Relaxed structures from a DFT study of the aqueous equilibrium [CeF(H2O)7]³⁺ + F⁻ ⇌ [CeF2(H2O)6]²⁺ + H2O

They can include metastable forms and fragments. Learned potentials proposed many of the starting structures.

A dissolved species (1 Ce, 2 F, 12 H and 6 O atoms, charge +2, singlet), relaxed in B3LYP-D4 in a continuum of water:
21
pbc="F F F"
Ce 0.05 -0.12 -0.672
F -0.116 -1.913 -1.702
F 0.474 1.156 -2.251
O -1.72 -1.467 0.513
O -2.131 0.291 -1.824
O 1.668 1.602 0.244
O 0.988 -1.051 1.454
O -1.19 1.47 0.781
O 2.381 -0.845 -1.164
H -1.542 -2.419 0.594
H -1.952 -1.164 1.406
H -2.911 -0.03 -1.343
H -2.329 1.211 -2.068
H 1.728 1.633 1.213
H 1.515 2.519 -0.039
H 0.414 -0.99 2.235
H 1.859 -0.723 1.732
H -0.754 1.727 1.611
H -2.103 1.234 1.018
H 3.074 -0.339 -0.709
H 2.597 -1.783 -1.028

A dissolved species (1 Ce, 2 F, 10 H and 5 O atoms, charge +2, singlet), relaxed in B3LYP-D4 in a continuum of water:
18
pbc="F F F"
Ce 0.196 -0.78 0.267
F 1.682 -2.206 0.432
F -1.11 -2.062 1.217
O -1.787 -0.515 -1.176
O -1.244 0.796 1.542
O 0.822 1.471 -0.562
O 1.591 0.098 2.076
O 0.963 -1.127 -2.049
H -1.68 -0.005 -1.997
H -2.578 -0.158 -0.737
H -2.129 0.488 1.8
H -1.376 1.663 1.121
H 0.835 2.182 0.101
H 0.304 1.813 -1.311
H 2.558 0.05 1.985
H 1.391 0.989 2.409
H 0.507 -0.651 -2.764
H 1.055 -2.046 -2.353

A dissolved species (1 Ce, 2 F, 12 H and 6 O atoms, charge +2, singlet), relaxed in B3LYP-D4 in a continuum of water:
21
pbc="F F F"
Ce 0.075 -0.101 -0.675
F -0.067 -1.854 -1.776
F 0.561 1.25 -2.171
O -1.754 -1.457 0.404
O -2.062 0.371 -1.884
O 1.659 1.575 0.384
O 0.928 -1.128 1.429
O -1.2 1.467 0.775
O 2.421 -0.806 -1.118
H -1.995 -1.194 1.308
H -1.613 -2.418 0.436
H -2.863 0.042 -1.442
H -2.241 1.3 -2.104
H 1.704 1.541 1.354
H 1.501 2.507 0.16
H 1.794 -0.834 1.757
H 0.329 -1.12 2.194
H -2.12 1.226 0.972
H -0.791 1.693 1.627
H 3.099 -0.314 -0.625
H 2.635 -1.747 -1.005

A dissolved species (1 Ce, 2 F, 12 H and 6 O atoms, charge +2, singlet), relaxed in B3LYP-D4 in a continuum of water:
21
pbc="F F F"
Ce -0.6 -0.212 -0.377
F -2.281 0.599 -1.286
F -1.502 -2.023 -0.841
O 1.029 -1.519 -1.741
O -0.587 2.101 0.624
O 1.767 0.462 0.309
O -2.223 -0.161 1.513
O 0.188 -1.682 1.5
O 0.248 1.234 -2.217
H 1.095 -2.472 -1.566
H 1.94 -1.197 -1.841
H 0.133 2.669 0.303
H -0.529 2.125 1.594
H 2.409 -0.266 0.336
H 1.822 0.892 1.178
H -1.84 -0.213 2.405
H -2.85 0.581 1.536
H -0.317 -2.494 1.671
H 1.12 -1.952 1.454
H 1.194 1.453 -2.185
H -0.217 2.073 -2.371

A dissolved species (1 Ce, 2 F, 14 H and 7 O atoms, charge +2, singlet), relaxed in B3LYP-D4 in a continuum of water:
24
pbc="F F F"
Ce -0.426 -0.165 -0.513
F -1.837 -1.609 -1.015
F -0.907 0.744 -2.326
O -2.737 0.875 -0.187
O 0.268 -2.436 0.486
O 0.867 -1.59 -2.128
O -1.212 -0.379 1.89
O 1.618 1.058 -1.557
O 1.653 -0.151 1.039
O -0.29 2.161 0.478
H -2.714 1.763 0.204
H -3.346 0.362 0.37
H 0.811 -2.331 1.284
H -0.473 -3.008 0.742
H 1.672 -1.123 -2.411
H 1.169 -2.406 -1.694
H -1.682 0.389 2.253
H -0.501 -0.578 2.522
H 1.357 1.746 -2.19
H 2.265 1.474 -0.966
H 2.487 -0.36 0.587
H 1.791 0.724 1.437
H -0.356 2.201 1.447
H 0.52 2.644 0.247

A dissolved species (1 Ce, 2 F, 16 H and 8 O atoms, charge +2, singlet), relaxed in B3LYP-D4 in a continuum of water:
27
pbc="F F F"
Ce 0.115 -0.048 0.001
F 1.115 0.173 -1.825
F 0.443 -1.05 1.808
O -2.012 1.26 -0.653
O 2.658 -0.918 0.083
O -1.361 -0.903 -2.075
O -0.854 1.431 1.868
O 0.389 2.546 -0.607
O -2.076 -1.157 0.713
O 0.274 -2.545 -0.497
O 1.903 1.35 1.281
H -1.73 2.171 -0.837
H -2.245 0.868 -1.514
H 2.992 -1.163 -0.795
H 2.842 -1.681 0.653
H -1.878 -1.709 -1.915
H -0.819 -1.091 -2.857
H -1.783 1.666 1.711
H -0.845 0.988 2.732
H 0.743 2.641 -1.505
H 1.126 2.781 -0.016
H -2.828 -0.543 0.721
H -2.031 -1.527 1.609
H 0.384 -2.762 -1.437
H 1.002 -2.997 -0.041
H 2.706 0.813 1.153
H 1.769 1.407 2.241

A dissolved species (1 Ce, 2 F, 12 H and 6 O atoms, charge +2, singlet), relaxed in B3LYP-D4 in a continuum of water:
21
pbc="F F F"
Ce 0.093 0.102 -0.682
F 0.22 -1.27 -2.234
F 0.341 1.833 -1.795
O 2.523 -0.099 -1.22
O 1.322 1.729 0.795
O -1.42 -1.83 -0.069
O -1.447 0.904 1.122
O -2.122 0.509 -1.768
O 1.127 -1.212 1.17
H 2.874 -1.001 -1.305
H -1.675 -1.883 0.867
H 1.035 2.655 0.738
H 1.922 -0.842 1.587
H -2.482 1.409 -1.709
H -2.297 0.442 1.217
H -2.835 -0.082 -1.473
H 3.111 0.357 -0.595
H 1.323 1.511 1.743
H -1.067 0.955 2.015
H 0.538 -1.476 1.896
H -1.085 -2.712 -0.301

A dissolved species (1 Ce, 2 F, 10 H and 5 O atoms, charge +2, singlet), relaxed in B3LYP-D4 in a continuum of water:
18
pbc="F F F"
Ce 0.572 0.541 0.267
F 1.13 2.434 -0.329
F 2.085 0.551 1.672
O 0.266 0.334 -2.19
O 2.299 -0.952 -0.655
O -0.56 0.67 2.43
O -0.509 -1.668 0.324
O -1.729 1.346 -0.187
H -2.105 1.075 -1.042
H -1.503 0.454 2.531
H -0.187 -0.473 -2.486
H -0.396 -2.232 -0.46
H 2.073 -1.491 -1.431
H -0.185 1.071 -2.637
H -2.427 1.205 0.474
H 2.751 -1.549 -0.035
H -1.462 -1.665 0.521
H -0.114 0.35 3.232

A dissolved species (1 Ce, 2 F, 12 H and 6 O atoms, charge +2, singlet), relaxed in B3LYP-D4 in a continuum of water:
21
pbc="F F F"
Ce 0.552 0.15 -0.289
F 2.146 -0.98 -0.982
F 1.234 2.043 -0.791
O -0.77 0.613 1.781
O -1.487 1.505 -0.944
O -1.303 -1.473 -0.751
O 0.309 -0.005 -2.768
O 0.759 -1.821 1.27
O 2.258 0.731 1.432
H -1.775 -1.803 0.032
H -0.556 0.261 -3.122
H 2.207 1.618 1.827
H -2.338 1.191 -0.597
H -0.25 0.701 2.598
H -0.018 -1.996 1.827
H -1.332 1.404 1.734
H 2.312 0.11 2.178
H 0.979 -2.67 0.851
H 0.512 -0.863 -3.175
H -1.989 -1.169 -1.369
H -1.452 2.454 -0.743

A dissolved species (1 Ce, 2 F, 12 H and 6 O atoms, charge +2, singlet), relaxed in B3LYP-D4 in a continuum of water:
21
pbc="F F F"
Ce 0.495 0.413 0.138
F 2.493 -0.058 0.442
F 0.562 2.472 0.367
O -1.696 1 1.241
O -0.405 -1.697 1.126
O 1.008 -1.525 -1.42
O 0.888 0.569 2.602
O -1.298 0.357 -1.577
O 1.521 1.314 -1.957
H -2.362 0.293 1.214
H -2.142 1.795 0.905
H -0.997 -1.606 1.892
H -0.849 -2.303 0.51
H 1.579 -2.219 -1.051
H 0.227 -1.986 -1.77
H 0.081 0.665 3.134
H 1.389 -0.157 3.009
H -1.07 -0.003 -2.45
H -2.139 -0.057 -1.322
H 1.631 0.656 -2.664
H 1.082 2.077 -2.369

A dissolved species with 12 outer waters (1 Ce, 2 F, 36 H and 18 O atoms, charge +2, singlet), relaxed in B3LYP-D4 in a continuum of water:
57
pbc="F F F"
Ce -0.18 -1.638 -2.334
F -0.205 -3.715 -2.56
F 0.074 -1.506 -4.403
O -2.295 -2.277 -1.338
O -1.826 0.106 -3.005
O 0.841 0.465 -1.59
O 0.414 -2.125 -0.02
O -0.782 -0.474 1.72
O 2.237 -2.001 -2.587
H -2.871 -1.522 -1.066
H -2.199 -2.891 -0.556
H -2.598 0.139 -2.383
H -1.446 1.007 -2.945
H 1.364 0.523 -0.756
H 0.229 1.258 -1.62
H 1.395 -2.127 0.118
H 0.025 -1.476 0.632
H -1.392 -1.068 2.222
H -0.164 -0.112 2.375
H 2.617 -1.2 -3.032
H 2.675 -2.032 -1.7
O 2.454 0.772 0.649
H 2.418 0.521 1.616
H 3.23 1.344 0.547
O 0.523 2.841 1.266
H 1.145 2.145 0.965
H -0.36 2.511 1.003
O -1.732 -3.865 0.743
H -0.808 -3.567 0.638
H -2.045 -3.386 1.542
O 0.587 4.602 -0.899
H 1.48 4.673 -1.272
H 0.695 4.084 -0.068
O -2.504 -2.248 2.904
H -2.303 -2.555 3.803
H -3.437 -1.98 2.932
O 0.5 2.008 3.926
H 0.446 2.385 3.015
H -0.395 1.69 4.12
O -0.898 2.461 -1.807
H -0.391 3.289 -1.628
H -1.421 2.301 -0.994
O 2.33 0.104 3.24
H 1.647 0.723 3.603
H 1.977 -0.787 3.385
O -3.627 0.056 -0.992
H -3.198 0.691 -0.369
H -4.577 0.248 -0.992
O -2.07 1.634 0.634
H -2.605 2.078 1.31
H -1.648 0.853 1.083
O 3.089 -1.843 -0.024
H 3.061 -0.888 0.219
H 3.793 -2.252 0.501
O 2.856 0.452 -3.578
H 2.188 0.717 -2.911
H 3.686 0.855 -3.281

A dissolved species with 12 outer waters (1 Ce, 2 F, 36 H and 18 O atoms, charge +2, singlet), relaxed in B3LYP-D4 in a continuum of water:
57
pbc="F F F"
Ce 0.697 0.019 -1.751
F 0.579 -1.274 -3.389
F 1.664 1.411 -2.981
O -1.2 -1.602 -1.328
O -1.108 1.082 -3.056
O 1.97 1.616 -0.301
O 1.139 -1.33 0.34
O -0.842 1.16 -0.078
O 2.949 -1.002 -1.921
H -1.39 -1.681 -0.37
H -0.957 -2.526 -1.629
H -1.98 0.609 -2.993
H -1.252 1.997 -2.723
H 1.67 1.576 0.631
H 1.845 2.565 -0.593
H 1.808 -1.036 1.013
H 0.317 -1.551 0.84
H -1.733 0.778 0.132
H -0.397 1.315 0.784
H 3.564 -0.634 -1.23
H 2.865 -1.964 -1.734
O 4.406 0.289 -0.033
H 3.74 0.995 -0.177
H 4.108 -0.088 0.821
O 2.861 -0.428 2.222
H 2.286 0.33 2.462
H 2.962 -0.955 3.029
O -0.979 -0.112 3.527
H -0.799 -0.414 4.431
H -1.831 0.403 3.565
O -3.267 -0.516 -2.796
H -2.684 -1.027 -2.188
H -3.99 -0.186 -2.241
O -3.206 0.114 0.742
H -3.94 -0.057 0.131
H -2.844 -0.764 0.985
O 2.079 -3.507 -1.06
H 1.747 -2.875 -0.381
H 2.612 -4.161 -0.583
O -1.322 -1.857 1.492
H -1.21 -1.298 2.306
H -1.473 -2.762 1.803
O -3.315 1.216 3.275
H -3.417 0.93 2.338
H -3.218 2.18 3.239
O -1.12 3.431 -1.593
H -1.131 2.741 -0.888
H -1.877 4.01 -1.417
O 1.513 4.108 -1.147
H 1.597 4.784 -0.458
H 0.544 4.03 -1.321
O 0.78 1.474 2.246
H 0.172 0.905 2.789
H 0.781 2.343 2.677
O -0.419 -4.037 -2.098
H 0.502 -4.008 -1.743
H -0.856 -4.758 -1.62

A dissolved species with 12 outer waters (1 Ce, 2 F, 38 H and 19 O atoms, charge +2, singlet), relaxed in B3LYP-D4 in a continuum of water:
60
pbc="F F F"
Ce -1.064 -1.211 -2.032
F -2.101 -3.028 -1.807
F -2.007 -1.157 -3.903
O -3.295 -0.338 -1.521
O -1.38 -1.497 0.433
O 0.611 -3.051 -1.906
O -1.616 2.29 0.087
O 0.738 -0.839 -3.783
O 0.981 -0.331 -0.819
O -0.962 1.259 -2.267
H -3.535 0.399 -2.137
H -3.474 0.003 -0.606
H -1.139 -0.708 0.944
H -0.745 -2.208 0.712
H 1.538 -2.76 -2.067
H 0.582 -3.394 -0.981
H -2.418 1.813 0.406
H -0.888 1.959 0.643
H 0.776 0.081 -4.089
H 1.642 -1.056 -3.452
H 1.601 -0.981 -0.411
H 0.817 0.326 -0.095
H -1.225 1.665 -1.386
H -0.037 1.581 -2.435
O -2.817 -0.346 3.149
H -2.457 -1.215 2.913
H -2.025 0.221 3.32
O 2.789 0.001 2.636
H 2.287 -0.203 3.471
H 3.626 0.405 2.913
O 1.683 1.892 -2.411
H 1.75 1.037 -1.939
H 1.788 2.561 -1.7
O 0.894 1.441 1.268
H 1.279 2.254 0.865
H 1.638 0.996 1.745
O 1.835 3.613 -0.172
H 1.23 4.372 -0.186
H 2.703 3.989 0.047
O 1.194 -0.394 4.78
H 0.807 -1.281 4.833
H 0.468 0.186 4.444
O -3.764 0.767 0.894
H -4.642 1.142 1.056
H -3.48 0.327 1.741
O 2.997 -1.873 -2.65
H 3.684 -2.299 -3.187
H 3.47 -1.38 -1.961
O -0.642 1.278 3.577
H -0.842 2.131 3.993
H -0.149 1.488 2.749
O 2.661 -1.888 0.71
H 3.525 -2.241 0.453
H 2.822 -1.246 1.447
O 0.463 -3.427 0.811
H 0.45 -4.194 1.403
H 1.333 -2.971 0.941
O -3.515 1.713 -3.322
H -3.89 2.546 -2.999
H -2.551 1.786 -3.161

A dissolved species with 12 outer waters (1 Ce, 2 F, 38 H and 19 O atoms, charge +2, singlet), relaxed in B3LYP-D4 in a continuum of water:
60
pbc="F F F"
Ce -0.574 -0.54 -1.303
F -1.655 -2.21 -1.952
F -0.956 0.425 -3.124
O -2.967 0.098 -1.069
O 0.126 -2.549 0.088
O 1.024 -1.549 -2.896
O -0.991 -0.095 1.092
O 2.657 0.727 -2.896
O 1.704 -0.08 -0.412
O -0.275 1.966 -0.983
H -3.074 1.048 -0.821
H -3.341 -0.433 -0.326
H 0.547 -2.26 0.929
H -0.664 -3.098 0.354
H 1.682 -0.852 -3.121
H 1.532 -2.299 -2.478
H -1.457 0.689 1.492
H -0.285 -0.394 1.712
H 2.204 1.55 -3.177
H 2.361 0.607 -1.967
H 2.464 -0.703 -0.267
H 1.748 0.637 0.266
H 0.312 2.16 -0.208
H 0.164 2.375 -1.77
O 2.203 -3.529 -1.498
H 2.919 -2.995 -1.086
H 1.454 -3.41 -0.874
O 0.029 2.275 3.419
H -0.891 2.161 3.086
H 0.186 1.507 3.989
O -2.09 -3.928 0.789
H -2.697 -3.191 1.029
H -1.994 -4.454 1.598
O 5.14 -0.332 -2.375
H 5.8 0.329 -2.115
H 4.353 0.186 -2.664
O 1.029 3.005 -3.176
H 0.472 3.095 -3.966
H 1.437 3.878 -3.055
O 1.439 2.129 1.12
H 0.97 2.176 1.996
H 2.124 2.814 1.139
O -3.387 -1.506 1.159
H -3.925 -1.041 1.837
H -2.487 -1.13 1.278
O -2.814 2.736 -0.363
H -3.203 3.501 -0.813
H -1.875 2.672 -0.662
O -2.424 1.876 2.204
H -3.213 1.378 2.515
H -2.692 2.334 1.375
O 3.887 -1.655 -0.35
H 4.438 -1.777 0.437
H 4.452 -1.191 -1.022
O 1.009 -1.341 2.442
H 1.887 -0.93 2.479
H 0.875 -1.749 3.312
O -4.587 0.26 2.98
H -4.644 0.032 3.922
H -5.469 0.597 2.752
